Relaxed structures from a DFT study of the reaction HCl* → Cl* + H* on Al-terminated θ-CuAl2(001) precovered with 9.6 Cl per nm²

They can include metastable forms and reference structures, such as a clean host or a free molecule. Learned potentials proposed many of the starting structures, and made any amorphous part.

A slab (Al64Cl14Cu24), relaxed in rev-vdW-DF2 with the first 48 atoms held:
102
Lattice="12.0884 0 0 0 12.0884 0 0 0 25" pbc="T T F"
Al 3.979 0.957 6
Al 10.023 0.957 6
Al 0.957 2.065 6
Al 7.001 2.065 6
Al 5.088 3.979 6
Al 11.132 3.979 6
Al 2.065 5.088 6
Al 8.11 5.088 6
Al 3.979 7.001 6
Al 10.023 7.001 6
Al 0.957 8.11 6
Al 7.001 8.11 6
Al 5.088 10.023 6
Al 11.132 10.023 6
Al 2.065 11.132 6
Al 8.11 11.132 6
Cu 0 0 7.218
Cu 6.044 0 7.218
Cu 3.022 3.022 7.218
Cu 9.066 3.022 7.218
Cu 0 6.044 7.218
Cu 6.044 6.044 7.218
Cu 3.022 9.066 7.218
Cu 9.066 9.066 7.218
Al 2.065 0.957 8.435
Al 8.11 0.957 8.435
Al 5.088 2.065 8.435
Al 11.132 2.065 8.435
Al 0.957 3.979 8.435
Al 7.001 3.979 8.435
Al 3.979 5.088 8.435
Al 10.023 5.088 8.435
Al 2.065 7.001 8.435
Al 8.11 7.001 8.435
Al 5.088 8.11 8.435
Al 11.132 8.11 8.435
Al 0.957 10.023 8.435
Al 7.001 10.023 8.435
Al 3.979 11.132 8.435
Al 10.023 11.132 8.435
Cu 0 0 9.653
Cu 6.044 0 9.653
Cu 3.022 3.022 9.653
Cu 9.066 3.022 9.653
Cu 0 6.044 9.653
Cu 6.044 6.044 9.653
Cu 3.022 9.066 9.653
Cu 9.066 9.066 9.653
Al 5.113 3.88 10.706
Al 11.228 3.912 10.715
Al 5.185 9.904 10.745
Al 3.959 0.956 10.846
Al 1.017 2.05 10.81
Al 3.95 6.944 10.785
Al 9.97 7.015 10.815
Al 0.978 8.146 10.753
Al 11.139 10.079 10.841
Al 2.125 11.133 10.814
Al 8.116 11.172 10.809
Al 10.031 0.935 10.928
Al 7.058 1.955 10.937
Al 2.079 5.079 10.881
Al 8.082 5.097 10.882
Al 7.12 7.992 11.068
Cu 0.049 6.13 12.014
Cu 5.919 12.011 12.011
Cu 3.03 3.005 12.142
Cu 5.904 5.89 12.08
Cu 3.139 8.964 12.072
Cu 0.123 0.097 12.167
Cu 9.09 3.025 12.154
Cu 9.066 9.222 12.394
Al 10.087 5.173 12.873
Al 11.335 8.257 12.963
Al 11.274 2.291 13.121
Al 6.881 3.814 13.074
Al 1.215 10.11 13.196
Al 5.054 1.836 13.325
Al 0.988 4.215 13.293
Al 4.332 10.736 13.31
Al 4.794 7.626 13.443
Al 7.402 10.775 13.426
Al 4.325 4.569 13.457
Al 1.715 7.285 13.523
Al 10.626 10.915 13.524
Al 1.735 1.491 13.569
Al 8.732 2.246 14.409
Al 8.509 8.05 14.453
Cl 2.621 11.082 14.838
Cl 9.707 6.061 14.926
Cl 6.56 7.009 15.011
Cl 5.799 10.054 15
Cl 8.249 0.141 15.079
Cl 1.073 5.492 15.178
Cl 3.317 7.717 15.248
Cl 4.974 1.196 15.391
Cl 10.63 2.352 15.517
Cl 7.465 3.616 15.552
Cl 4.255 4.571 15.593
Cl 11.392 10.989 15.554
Cl 1.7 1.994 15.662
Cl 8.863 8.984 16.343
